Relaxed point defects in Sr2TmBiO6 (P21/c)

Each is one defect in a periodic cell, named by the atoms that it adds and removes. Nearby atoms may have rearranged, and its site needn't be the most stable one. Unless it was free, the lattice is the bulk crystal's, which may come from another functional.

One Bi vacancy (Bi7O48Sr16Tm8, charge -5), loosely relaxed in r2SCAN:
79
Lattice="-11.7245 0 0.0106 -5.8413 5.955 8.3407 5.8413 5.955 -8.3407" pbc="T T T"
O -6.221 5.92 -6.404
O -0.615 6.075 -6.198
Sr -3.373 5.616 -6.038
Sr 3.211 5.756 -6.004
O 1.675 7.159 -4.604
O -4.579 4.044 -4.498
O 1.022 4.146 -4.508
O -3.948 7.247 -4.464
Bi -0.01 5.956 -4.168
Tm 2.847 2.959 -4.144
O -7.795 4.664 -3.863
O -1.041 7.765 -3.826
O -7.164 7.868 -3.826
O -1.694 4.753 -3.731
Sr -5.94 3.692 -2.519
Sr -3.23 6.157 -2.332
Sr -8.37 6.293 -2.287
Sr -0.077 3.318 -2.052
O 0.596 5.838 -2.137
Sr -5.847 8.909 -2.141
O -9.392 2.695 -2.017
O -3.506 2.876 -2.011
O -3.379 8.729 -2.031
O -9.343 8.791 -2.037
Sr -0.072 9.181 -2.045
O -5.521 5.991 -1.921
O -1.294 1.732 -0.522
O -1.724 10.613 -0.474
O -7.086 1.784 -0.383
O -7.67 4.71 -0.403
O -1.773 4.723 -0.408
O -7.581 10.596 -0.44
O -7.122 7.731 -0.325
O -1.22 7.748 -0.316
Bi -8.792 2.979 0.008
Bi -2.93 2.978 0.003
Tm 0.014 5.976 -0.023
Bi -8.792 8.933 0.009
Bi -2.93 8.934 0.003
Tm -5.875 11.891 0.029
Tm -5.874 5.918 0.083
O -10.464 10.135 0.339
O -4.642 10.118 0.323
O -9.914 1.247 0.419
O -4.087 1.234 0.412
O -10.498 4.173 0.4
O -4.566 4.225 0.528
O -10.003 7.269 0.454
O -4.137 7.255 0.482
O -2.354 3.08 2.017
O -8.192 3.263 2.033
O -2.482 9.138 2.037
Sr -5.783 2.639 2.058
Sr -8.946 5.695 2.05
Sr -2.906 5.697 2.062
O -12.149 6.226 2.135
Sr -5.79 8.686 2.051
O -8.242 9.074 2.053
O -6.536 6.206 2.194
Sr -11.736 8.96 2.156
Sr -11.645 2.266 2.537
O -4.74 4.247 3.65
O -4.199 7.139 3.661
O -10.559 4.212 3.821
O -9.891 7.009 3.948
Tm -8.708 2.997 4.15
Tm -2.957 3.033 4.164
Bi -11.712 5.956 4.178
Bi -5.852 5.955 4.174
Tm -8.744 8.879 4.181
O -13.535 4.903 4.41
O -12.867 7.7 4.535
O -7.503 4.772 4.687
O -6.961 7.665 4.698
O -11.278 5.686 6.222
O -5.164 5.706 6.152
Sr -14.48 6.218 6.307
Sr -8.795 6.214 6.284
Tm -5.827 5.994 8.262

One Bi vacancy (Bi7O48Sr16Tm8, charge -4, atomic moments summing to 1 μB), relaxed in r2SCAN:
79
Lattice="-11.7245 0 0.0106 -5.8413 5.955 8.3407 5.8413 5.955 -8.3407" pbc="T T T"
Tm -0.033 5.942 -8.311
O -6.199 5.905 -6.36
O -0.61 6.081 -6.198
Sr -3.318 5.626 -6.048
Sr 3.171 5.745 -6.015
O 1.679 7.158 -4.597
O -4.594 4.06 -4.499
O 1.032 4.156 -4.515
O -3.963 7.245 -4.463
Bi -0.01 5.956 -4.167
Tm 2.846 2.959 -4.145
O -7.781 4.667 -3.861
O -1.051 7.756 -3.82
O -7.149 7.854 -3.826
O -1.698 4.753 -3.739
Sr -5.957 3.627 -2.484
Sr -3.188 6.168 -2.32
Sr -8.424 6.287 -2.277
Sr -0.079 3.307 -2.052
O 0.59 5.83 -2.138
Sr -5.85 8.96 -2.128
O -9.39 2.698 -2.015
O -3.498 2.869 -2.015
O -5.542 6.004 -1.964
O -3.375 8.739 -2.033
O -9.336 8.799 -2.038
Sr -0.069 9.172 -2.042
O -1.283 1.725 -0.483
O -7.085 1.791 -0.393
O -7.666 4.71 -0.416
O -1.776 4.719 -0.41
O -7.584 10.602 -0.427
O -1.716 10.621 -0.442
O -7.12 7.732 -0.334
O -1.221 7.746 -0.31
Bi -8.793 2.979 0.008
Bi -2.93 2.978 0.003
Tm 0.015 5.969 -0.024
Bi -8.792 8.933 0.008
Bi -2.931 8.934 0.003
Tm -5.893 5.929 0.083
O -4.639 10.122 0.317
O -9.918 1.245 0.432
O -4.084 1.237 0.416
O -10.5 4.164 0.41
O -4.143 7.246 0.449
O -10.002 7.266 0.444
O -10.465 10.134 0.35
O -4.577 4.231 0.489
O -2.362 3.088 2.02
O -8.194 3.259 2.031
Sr -5.791 8.694 2.046
O -2.484 9.129 2.038
Sr -5.781 2.649 2.058
Sr -8.948 5.699 2.052
Sr -2.91 5.702 2.055
O -12.149 6.214 2.135
Sr -11.733 8.907 2.147
O -8.249 9.069 2.054
O -6.516 6.187 2.175
Sr -11.629 2.329 2.498
O -4.73 4.249 3.671
O -4.203 7.139 3.668
O -10.552 4.216 3.824
O -9.905 7.028 3.939
Tm -8.706 2.998 4.15
Tm -2.956 3.031 4.163
Bi -11.712 5.956 4.179
Bi -5.851 5.956 4.173
Tm -8.747 8.881 4.183
O -13.52 4.884 4.417
O -12.875 7.695 4.532
O -7.5 4.773 4.679
O -6.974 7.662 4.675
O -11.279 5.698 6.223
O -5.187 5.725 6.172
Sr -14.479 6.214 6.303
Sr -8.794 6.208 6.293
Tm -5.808 5.983 8.264

One interstitial Sr atom (Bi8O48Sr17Tm8, charge +2), loosely relaxed in r2SCAN:
81
Lattice="-11.7245 0 0.0106 -5.8413 5.955 8.3407 5.8413 5.955 -8.3407" pbc="T T T"
Sr -2.838 5.538 -6.266
Sr 2.93 5.739 -6.281
O -6.154 5.915 -6.214
O -0.458 6.128 -6.231
O 1.207 4.254 -4.587
O 1.736 7.102 -4.5
O -4.69 4.149 -4.444
O -3.949 6.967 -4.37
Tm -8.787 3.001 -4.171
Bi 0.025 5.938 -4.182
Bi -5.823 5.895 -4.135
O -6.908 7.747 -4.084
Tm -2.814 8.939 -4.086
Tm 2.862 8.902 -4.14
O -1.662 4.732 -3.826
O -7.543 4.762 -3.792
O -1.088 7.689 -3.77
Sr -5.902 9.126 -2.151
O -3.345 2.788 -2.069
O -9.296 2.853 -2.055
Sr -5.847 3.247 -2.105
O 0.504 5.73 -2.133
O -5.395 5.848 -2.116
Sr -8.753 6.163 -2.101
Sr -2.878 6.179 -2.086
O -9.272 8.726 -2.05
Sr -0.007 9.22 -2.087
Sr -0.049 3.191 -2.023
O -3.433 8.801 -2.048
O -7.104 7.715 -0.456
O -7.013 1.814 -0.413
O -1.244 7.744 -0.443
O -7.593 10.62 -0.4
O -1.725 10.656 -0.388
O -7.681 4.754 -0.316
O -1.769 4.716 -0.187
O -1.15 1.88 -0.068
Bi -8.718 2.972 -0.067
Tm 0.045 6.08 -0.092
Bi -3.009 2.955 -0.039
Tm -5.889 5.977 -0.015
Bi -8.759 8.902 -0.02
Bi -2.921 8.953 -0.016
Tm 0.029 11.87 -0.044
O -9.764 1.101 0.226
O -4.722 4.149 0.169
O -4.049 1.174 0.258
O -4.141 7.266 0.345
O -10.458 10.087 0.318
O -10.525 4.095 0.442
O -9.921 7.188 0.374
O -4.578 10.165 0.379
O -8.345 2.995 2.045
O -2.98 3.16 2.046
Sr -12.543 3.96 2.01
O -8.24 9.041 2.026
O -2.416 9.067 2.026
Sr -10.699 2.069 2.133
Sr -5.726 2.742 2.075
Sr -8.809 5.67 2.071
Sr -3.204 5.879 2.092
O -6.277 6.101 2.134
O -12.243 6.266 2.112
Sr -5.751 8.721 2.075
Sr -11.654 8.775 2.087
O -10.558 4.197 3.66
O -9.963 7.125 3.802
O -4.186 7.216 3.836
O -4.715 4.253 3.898
Bi -11.673 6.016 4.186
Bi -5.861 5.981 4.199
Tm -8.731 8.901 4.155
O -13.388 4.741 4.324
O -7.55 4.771 4.536
O -12.878 7.668 4.607
O -7.017 7.657 4.619
O -11.202 5.706 6.184
O -5.344 5.844 6.221
Sr -14.571 6.193 6.232
Sr -8.743 6.16 6.263
Tm -11.689 5.938 8.32

One interstitial Sr atom (Bi8O48Sr17Tm8, charge +1, atomic moments summing to 1 μB), loosely relaxed in r2SCAN:
81
Lattice="-11.7245 0 0.0106 -5.8413 5.955 8.3407 5.8413 5.955 -8.3407" pbc="T T T"
Sr -2.841 5.549 -6.276
Sr 2.938 5.743 -6.262
O -6.157 5.903 -6.223
O -0.469 6.122 -6.224
O 1.2 4.256 -4.585
O 1.72 7.099 -4.513
O -4.694 4.15 -4.423
O -3.962 6.957 -4.403
Tm -8.786 3.006 -4.169
Bi 0.019 5.939 -4.18
Bi -5.83 5.903 -4.142
O -6.942 7.73 -4.068
Tm -2.849 8.935 -4.098
Tm 2.837 8.906 -4.128
O -1.663 4.738 -3.814
O -7.563 4.791 -3.804
O -1.109 7.674 -3.771
Sr -5.903 9.148 -2.201
O -3.332 2.786 -2.057
O -9.336 2.879 -2.055
Sr -5.837 3.28 -2.078
O 0.499 5.742 -2.133
O -5.383 5.868 -2.12
Sr -8.763 6.162 -2.1
Sr -2.865 6.187 -2.094
Sr -0.037 9.208 -2.107
Sr -0.065 3.214 -2.005
O -9.313 8.704 -2.038
O -3.444 8.788 -2.043
O -7.102 7.722 -0.481
O -1.265 7.734 -0.492
O -7.014 1.8 -0.435
O -7.641 4.729 -0.363
O -7.599 10.622 -0.409
O -1.718 10.643 -0.421
O -1.74 4.687 -0.204
O -1.145 1.84 -0.091
Bi -8.712 2.967 -0.08
Tm 0.036 6.082 -0.078
Tm 0.034 11.843 -0.058
Bi -2.981 2.953 -0.022
Tm -5.887 5.99 -0.018
Bi -8.758 8.901 -0.019
Bi -2.92 8.953 -0.012
Tm -5.837 11.883 -0.012
O -9.761 1.088 0.199
O -4.684 4.18 0.192
O -4.058 1.198 0.298
O -10.46 10.072 0.336
O -9.906 7.178 0.386
O -4.148 7.275 0.366
O -4.556 10.172 0.44
O -10.508 4.105 0.452
O -8.318 2.959 2.02
O -12.328 6.315 2.03
O -8.217 9.073 2.021
O -2.393 9.085 2.025
Sr -10.734 2.068 2.077
Sr -5.72 2.722 2.055
O -2.939 3.148 2.055
Sr -12.517 4.025 2.131
Sr -8.832 5.635 2.089
Sr -3.203 5.858 2.078
O -6.306 6.11 2.125
Sr -5.747 8.715 2.093
Sr -11.641 8.756 2.114
O -10.522 4.061 3.642
O -9.869 7.155 3.753
O -4.181 7.205 3.816
O -4.762 4.226 3.867
Bi -5.865 5.977 4.187
Bi -11.661 6.071 4.239
Tm -8.718 8.907 4.156
O -13.483 4.72 4.365
O -7.568 4.779 4.523
O -6.977 7.682 4.617
O -12.9 7.765 4.679
O -5.333 5.815 6.205
Sr -14.559 6.209 6.222
O -11.121 5.669 6.272
Sr -8.726 6.176 6.262

One interstitial Tm atom (Bi8O48Sr16Tm9, charge +3), loosely relaxed in r2SCAN:
81
Lattice="-11.7245 0 0.0106 -5.8413 5.955 8.3407 5.8413 5.955 -8.3407" pbc="T T T"
Sr -3.531 4.991 -6.308
Sr 2.949 5.725 -6.272
O -6.186 5.989 -6.227
O -0.628 6.003 -6.237
Tm -2.286 7.352 -6.169
O -3.968 7.12 -4.714
O 1.644 7.188 -4.616
O -4.755 4.119 -4.463
O 1.181 4.263 -4.536
Tm -8.787 2.996 -4.175
Bi -0.008 5.943 -4.216
Bi -5.825 5.952 -4.161
O -1.246 7.747 -4.161
O -1.729 4.746 -3.89
O -6.938 7.708 -3.909
O -7.548 4.792 -3.82
O -5.275 5.832 -2.166
O 0.393 5.905 -2.177
Sr -8.795 6.193 -2.16
Sr -5.868 3.224 -2.083
Sr -0.08 3.246 -2.112
Sr -2.834 6.207 -2.112
O -9.267 8.717 -2.104
Sr -5.954 9.194 -2.075
Sr -0.011 9.161 -2.109
O -9.319 2.739 -2.046
O -3.415 2.768 -2.031
O -3.473 8.785 -2.004
O -7.573 4.715 -0.533
O -1.72 4.662 -0.459
O -7.084 7.689 -0.442
O -1.268 7.734 -0.407
O -1.754 10.674 -0.352
O -1.195 1.763 -0.343
O -7.677 10.603 -0.292
Bi -8.823 3.136 -0.095
Bi -8.794 8.811 -0.083
O -7.141 1.824 0.037
Bi -2.889 2.986 -0.024
Tm -5.814 5.987 -0.023
Tm -0.037 5.967 -0.017
Bi -2.929 8.95 0.026
Tm -5.839 11.882 0.016
O -9.934 7.097 0.241
O -10.56 4.149 0.294
O -4.55 4.245 0.279
O -10.572 9.973 0.256
O -4.11 1.287 0.386
O -4.113 7.265 0.408
O -4.598 10.174 0.404
O -9.804 1.274 0.634
O -2.474 3.149 2.02
O -8.398 8.768 2.028
Sr -11.683 2.744 2.093
Sr -5.485 2.921 2.065
O -8.262 3.437 2.068
Sr -2.983 5.764 2.091
Sr -8.778 5.922 2.102
O -12.217 6.115 2.131
O -6.283 6.071 2.129
Sr -11.748 8.599 2.102
Sr -5.803 8.699 2.096
O -2.415 9.102 2.052
O -10.604 4.232 3.833
O -4.597 4.295 3.839
O -4.157 7.212 3.786
O -10.033 7.121 3.874
Tm -14.593 2.984 4.16
Bi -11.739 5.962 4.189
Bi -5.801 5.984 4.194
Tm -8.759 8.842 4.24
Tm -8.829 3.234 4.355
O -13.4 4.743 4.556
O -12.898 7.677 4.585
O -6.998 7.665 4.562
O -7.487 4.808 4.671
O -11.29 5.824 6.249
O -5.262 5.808 6.227
Sr -14.548 6.159 6.245
Sr -8.766 6.211 6.343
Tm -5.84 5.955 8.282

One interstitial Tm atom (Bi8O48Sr16Tm9, charge +2, atomic moments summing to 0.9 μB), loosely relaxed in r2SCAN:
81
Lattice="-11.7245 0 0.0106 -5.8413 5.955 8.3407 5.8413 5.955 -8.3407" pbc="T T T"
Sr 2.951 5.709 -6.263
Sr -3.413 4.972 -6.238
O -6.236 5.975 -6.207
O -0.724 5.962 -6.233
O -3.982 7.131 -4.731
O 1.199 4.302 -4.606
O 1.625 7.204 -4.626
O -4.74 4.111 -4.448
Bi -0.033 5.943 -4.232
Bi -5.814 5.952 -4.164
O -1.266 7.705 -4.126
O -1.718 4.688 -3.865
O -6.969 7.691 -3.882
O -7.533 4.776 -3.821
O -5.229 5.858 -2.177
O 0.388 5.885 -2.189
Sr -8.801 6.228 -2.216
O -9.421 2.734 -2.144
Sr -5.872 3.236 -2.062
Sr -0.123 3.261 -2.097
Sr -2.805 6.242 -2.15
O -9.271 8.732 -2.1
Sr -5.945 9.204 -2.084
Sr -0.015 9.175 -2.107
O -3.422 2.724 -2.012
O -3.469 8.817 -2.006
O -7.53 4.813 -0.641
O -1.777 4.694 -0.46
O -7.052 7.724 -0.426
O -1.268 7.739 -0.436
O -1.191 1.757 -0.319
O -7.651 10.583 -0.289
O -1.723 10.661 -0.34
Bi -8.855 3.234 -0.191
Bi -8.786 8.804 -0.077
O -7.079 1.806 0.03
Bi -2.891 2.982 -0.009
Tm -5.805 5.998 -0.038
Tm -0.053 5.975 -0.017
Bi -2.918 8.955 0.02
Tm -5.833 11.887 0.029
O -9.924 7.079 0.218
O -10.7 4.149 0.315
O -4.563 4.232 0.288
O -10.542 9.962 0.307
O -4.093 1.276 0.423
O -4.105 7.276 0.401
O -4.573 10.187 0.419
O -9.813 1.11 0.635
Tm -8.164 1.462 2.01
O -2.448 3.172 2.029
O -8.388 8.715 2.041
O -2.401 9.082 2.042
Sr -11.674 2.715 2.091
Sr -5.528 2.944 2.075
Sr -2.989 5.767 2.068
Sr -8.773 5.918 2.092
O -6.283 6.06 2.127
O -12.238 6.156 2.141
Sr -11.739 8.626 2.118
Sr -5.798 8.691 2.079
O -8.194 3.482 2.169
O -4.172 7.215 3.729
O -10.623 4.221 3.844
O -4.6 4.293 3.834
O -10.035 7.101 3.87
Tm -2.913 8.947 4.139
Tm -14.6 2.997 4.158
Bi -11.75 5.962 4.197
Bi -5.793 5.983 4.201
Tm -8.813 3.224 4.327
Tm -8.766 8.806 4.264
O -13.415 4.755 4.581
O -6.999 7.647 4.581
O -12.901 7.68 4.618
O -7.464 4.798 4.719
O -5.237 5.799 6.232
O -11.284 5.818 6.257
Sr -14.534 6.197 6.308
Sr -8.757 6.174 6.379
Tm -17.509 5.952 8.323

One interstitial Bi atom (Bi9O48Sr16Tm8, charge +5), loosely relaxed in r2SCAN:
81
Lattice="-11.7245 0 0.0106 -5.8413 5.955 8.3407 5.8413 5.955 -8.3407" pbc="T T T"
Tm -0.03 5.975 -8.303
Sr 2.844 5.696 -6.254
Sr -3.01 5.654 -6.208
O -6.365 5.927 -6.196
O -0.548 6.091 -6.222
O -4.173 7.176 -4.55
O 1.646 7.164 -4.551
O -4.666 4.192 -4.542
O 1.187 4.272 -4.518
Bi -5.853 5.908 -4.161
Bi -0.034 5.96 -4.217
Tm -8.809 3.014 -4.124
Tm -2.932 3.017 -4.124
Tm -8.8 8.875 -4.124
O -1.245 7.687 -3.91
O -7.508 4.699 -3.774
O -1.714 4.723 -3.829
O -7.031 7.629 -3.814
O -5.333 5.785 -2.159
O 0.44 5.799 -2.187
Sr -2.944 6.284 -2.225
Sr -0.059 9.183 -2.183
O -3.405 2.624 -2.087
Sr -0.13 3.169 -2.15
Sr -8.783 6.072 -2.12
O -3.408 8.978 -2.117
O -9.363 2.944 -1.983
Sr -5.87 3.246 -1.992
Sr -5.91 9.086 -1.995
O -9.341 8.545 -1.944
O -1.886 4.685 -0.513
O -1.23 7.833 -0.437
O -7.609 10.633 -0.399
O -1.216 1.757 -0.299
O -7.612 4.721 -0.347
Tm -0.285 6.013 -0.272
O -1.735 10.664 -0.312
O -7.138 1.822 -0.246
O -7.124 7.651 -0.16
Tm -5.733 5.918 -0.091
Bi -2.945 2.927 -0.03
Bi -8.805 3.04 -0.006
Bi -8.761 8.974 -0.009
Bi -2.936 8.986 -0.049
Tm -11.722 11.873 0.031
O -4.045 7.238 0.13
O -4.646 4.102 0.263
O -4.627 10.171 0.315
O -4.128 1.257 0.42
O -10.823 4.078 0.378
O -10.473 10.065 0.392
O -9.935 1.331 0.487
O -9.999 6.804 0.62
O -8.655 3.864 2.048
Bi -10.323 5.238 2.029
Sr -3.131 5.707 2.047
O -8.286 9.01 2.039
O -2.578 9.002 2.037
Sr -11.893 2.417 2.097
Sr -5.674 2.741 2.103
O -2.526 3.153 2.054
O -5.663 6.089 2.112
Sr -7.873 6.594 2.118
Sr -11.801 8.811 2.108
Sr -5.598 8.814 2.082
O -12.295 6.003 2.161
O -10.029 6.792 3.577
O -10.845 4.142 3.734
O -4.67 4.138 3.945
O -3.977 7.092 4.066
Tm -8.77 3.024 4.172
Bi -5.688 5.923 4.241
O -6.985 7.629 4.283
O -7.468 4.789 4.447
Bi -11.938 5.977 4.406
O -12.788 7.808 4.568
O -13.523 4.752 4.751
O -11.157 5.771 6.258
O -5.373 5.813 6.286
Sr -8.679 6.081 6.275
Sr -14.683 6.276 6.402

One interstitial Bi atom (Bi9O48Sr16Tm8, charge +3), loosely relaxed in r2SCAN:
81
Lattice="-11.7245 0 0.0106 -5.8413 5.955 8.3407 5.8413 5.955 -8.3407" pbc="T T T"
Tm -0.034 5.962 -8.323
Sr 2.814 5.714 -6.261
Sr -3.023 5.75 -6.244
O -6.416 6.005 -6.194
O -0.545 6.116 -6.208
O -4.726 4.211 -4.534
O 1.196 4.281 -4.544
O -4.202 7.122 -4.5
O 1.647 7.173 -4.548
Bi -5.896 5.918 -4.152
Bi -0.02 5.964 -4.178
Tm 2.908 8.907 -4.159
Tm -8.797 3.001 -4.142
Tm -2.98 3.084 -4.091
Tm -2.933 8.887 -4.135
O -7.06 7.644 -3.795
O -1.212 7.662 -3.782
O -7.551 4.721 -3.731
O -1.691 4.749 -3.746
Sr -5.897 3.222 -2.053
Sr -0.106 3.183 -2.108
O -5.39 5.777 -2.128
O 0.504 5.775 -2.144
Sr -8.759 6.15 -2.065
Sr -2.945 6.238 -2.112
O -3.443 8.851 -2.071
Sr -0.044 9.166 -2.119
O -3.423 2.739 -2.049
O -9.346 2.868 -2.035
O -9.3 8.682 -2.015
Sr -5.942 9.121 -2.024
O -7.119 1.749 -0.418
O -1.844 4.713 -0.41
O -1.239 7.769 -0.391
O -7.62 10.624 -0.433
O -1.771 10.643 -0.399
O -1.261 1.765 -0.32
O -7.707 4.707 -0.234
Tm -0.151 6.008 -0.163
O -7.126 7.697 -0.149
Bi -8.802 2.905 -0.05
Bi -2.966 2.958 -0.002
Tm -5.803 5.915 -0.05
Bi -8.837 8.981 -0.017
Bi -2.934 8.958 -0.036
Tm -0.04 11.876 0.008
O -4.072 7.221 0.23
O -9.969 1.203 0.321
O -10.717 4.015 0.346
O -4.676 4.116 0.299
O -4.609 10.175 0.345
O -4.142 1.266 0.399
O -10.528 10.114 0.368
O -9.988 7.175 0.493
O -8.513 3.07 2.031
Bi -9.948 5.051 2.042
O -2.516 9.023 2.032
Sr -11.885 2.483 2.097
Sr -5.826 2.773 2.108
O -2.511 3.163 2.051
Sr -3.079 5.719 2.068
O -12.06 5.908 2.13
O -5.782 6.085 2.115
Sr -11.705 8.701 2.094
Sr -5.582 8.831 2.079
O -8.287 9.212 2.056
Sr -7.948 6.889 2.151
O -10.736 4.087 3.799
O -10.017 7.058 3.765
O -4.713 4.149 3.926
O -4.053 7.114 3.994
Bi -5.762 5.923 4.211
O -7.573 4.806 4.347
Bi -11.806 5.983 4.308
O -7.01 7.679 4.333
O -12.835 7.746 4.516
O -13.469 4.788 4.588
O -11.167 5.733 6.238
O -5.434 5.795 6.246
Sr -8.707 6.154 6.223
Sr -14.679 6.205 6.296

One interstitial Bi atom (Bi9O48Sr16Tm8, charge +4, atomic moments summing to 0.9 μB), loosely relaxed in r2SCAN:
81
Lattice="-11.7245 0 0.0106 -5.8413 5.955 8.3407 5.8413 5.955 -8.3407" pbc="T T T"
Tm -0.037 5.97 -8.311
Sr 2.825 5.72 -6.254
Sr -3.02 5.704 -6.229
O -6.392 5.975 -6.195
O -0.561 6.139 -6.213
O -4.707 4.195 -4.533
O 1.193 4.288 -4.534
O -4.185 7.139 -4.524
O 1.646 7.168 -4.544
Bi -5.877 5.916 -4.155
Bi -0.032 5.972 -4.196
Tm -8.797 3.011 -4.135
Tm -2.956 3.065 -4.099
Tm -8.81 8.886 -4.142
Tm -2.936 8.923 -4.132
O -1.706 4.748 -3.779
O -7.039 7.644 -3.805
O -1.225 7.68 -3.822
O -7.531 4.715 -3.742
O 0.465 5.788 -2.159
Sr -2.948 6.256 -2.151
O -3.413 2.69 -2.065
Sr -0.119 3.179 -2.133
O -5.366 5.779 -2.138
Sr -8.777 6.111 -2.089
O -3.446 8.886 -2.079
Sr -0.047 9.171 -2.132
O -9.358 2.893 -2.024
Sr -5.88 3.23 -2.036
O -9.31 8.615 -1.983
Sr -5.939 9.107 -2.002
O -7.124 1.783 -0.36
O -1.87 4.696 -0.446
O -1.238 7.791 -0.396
O -7.619 10.627 -0.431
O -1.747 10.639 -0.385
O -1.235 1.763 -0.312
O -7.69 4.724 -0.267
Tm -0.222 5.997 -0.201
Tm -5.777 5.906 -0.066
O -7.122 7.678 -0.145
Bi -2.959 2.936 -0.007
Bi -8.805 2.953 -0.045
Bi -8.8 8.974 -0.011
Bi -2.938 8.97 -0.041
Tm -0.024 11.873 0.014
O -4.067 7.229 0.216
O -10.74 4.062 0.349
O -4.667 4.101 0.281
O -4.616 10.18 0.337
O -9.953 1.244 0.377
O -4.133 1.252 0.398
O -10.512 10.073 0.369
O -9.996 7.057 0.552
O -8.579 3.328 2.035
Bi -10.071 5.159 2.029
O -2.548 9.029 2.035
O -8.271 9.152 2.05
Sr -11.868 2.465 2.096
Sr -5.795 2.785 2.112
O -2.509 3.148 2.053
Sr -3.101 5.7 2.068
O -12.138 5.927 2.135
O -5.736 6.05 2.116
Sr -7.892 6.816 2.145
Sr -11.75 8.731 2.101
Sr -5.539 8.801 2.085
O -10.018 6.964 3.684
O -10.755 4.128 3.77
O -4.695 4.141 3.947
O -4.038 7.117 4.008
Bi -5.736 5.915 4.226
Bi -11.86 5.975 4.337
O -6.998 7.663 4.317
O -7.546 4.81 4.376
O -12.812 7.771 4.521
O -13.499 4.778 4.63
O -11.175 5.751 6.242
Sr -8.702 6.124 6.247
O -5.407 5.799 6.263
Sr -14.682 6.227 6.327

One interstitial Bi atom (Bi9O48Sr16Tm8, charge +2, atomic moments summing to 1 μB), loosely relaxed in r2SCAN:
81
Lattice="-11.7245 0 0.0106 -5.8413 5.955 8.3407 5.8413 5.955 -8.3407" pbc="T T T"
Tm -0.028 5.962 -8.307
Sr -3.016 5.735 -6.266
Sr 2.814 5.704 -6.245
O -6.417 6 -6.203
O -0.561 6.136 -6.201
O 1.187 4.284 -4.566
O 1.639 7.173 -4.559
O -4.739 4.197 -4.537
O -4.166 7.071 -4.5
Bi -5.892 5.916 -4.161
Bi -0.025 5.964 -4.185
Tm -2.941 8.878 -4.151
Tm 2.906 8.91 -4.159
Tm -8.803 3.022 -4.128
Tm -2.987 3.057 -4.114
O -1.687 4.738 -3.758
O -7.051 7.647 -3.812
O -1.216 7.652 -3.759
O -7.578 4.767 -3.746
O 0.521 5.756 -2.167
O -3.43 2.724 -2.055
Sr -0.116 3.19 -2.113
O -5.378 5.782 -2.136
Sr -2.935 6.239 -2.134
O -3.454 8.84 -2.068
Sr -5.947 9.144 -2.06
Sr -0.054 9.174 -2.131
O -9.363 2.909 -2.014
Sr -5.906 3.25 -2.02
Sr -8.755 6.155 -2.048
O -9.32 8.662 -2.019
O -1.83 4.694 -0.46
O -7.13 1.755 -0.397
O -1.246 7.764 -0.42
O -7.633 10.643 -0.423
O -1.767 10.638 -0.418
O -1.264 1.753 -0.333
O -7.66 4.708 -0.26
Tm -0.142 6.005 -0.186
O -7.115 7.702 -0.184
Tm -5.78 5.929 -0.058
Bi -8.807 2.939 -0.022
Bi -2.961 2.957 -0.008
Bi -8.834 8.984 -0.03
Bi -2.934 8.959 -0.034
Tm -0.038 11.866 0.006
O -9.982 1.218 0.329
O -4.66 4.127 0.293
O -4.055 7.218 0.253
O -4.143 1.282 0.437
O -10.702 4.029 0.35
O -10.528 10.112 0.38
O -4.594 10.175 0.408
O -9.978 7.184 0.452
O -8.457 3.073 2.035
O -2.496 3.181 2.043
O -12.106 5.917 2.036
O -2.486 9.011 2.037
O -8.261 9.198 2.036
Sr -11.879 2.469 2.071
Sr -5.827 2.772 2.093
Bi -10.061 5.098 2.137
Sr -3.048 5.72 2.082
O -5.781 6.071 2.108
Sr -7.961 6.85 2.096
Sr -11.685 8.657 2.109
Sr -5.582 8.793 2.098
O -9.932 7.118 3.69
O -10.748 3.953 3.771
O -4.736 4.134 3.914
O -4.058 7.125 3.987
Bi -5.761 5.917 4.204
O -6.989 7.676 4.313
O -7.565 4.791 4.374
Bi -11.862 6.02 4.394
O -12.885 7.835 4.629
O -13.566 4.765 4.678
O -5.428 5.798 6.243
Sr -8.7 6.155 6.207
O -11.103 5.695 6.33
Sr -14.69 6.251 6.323
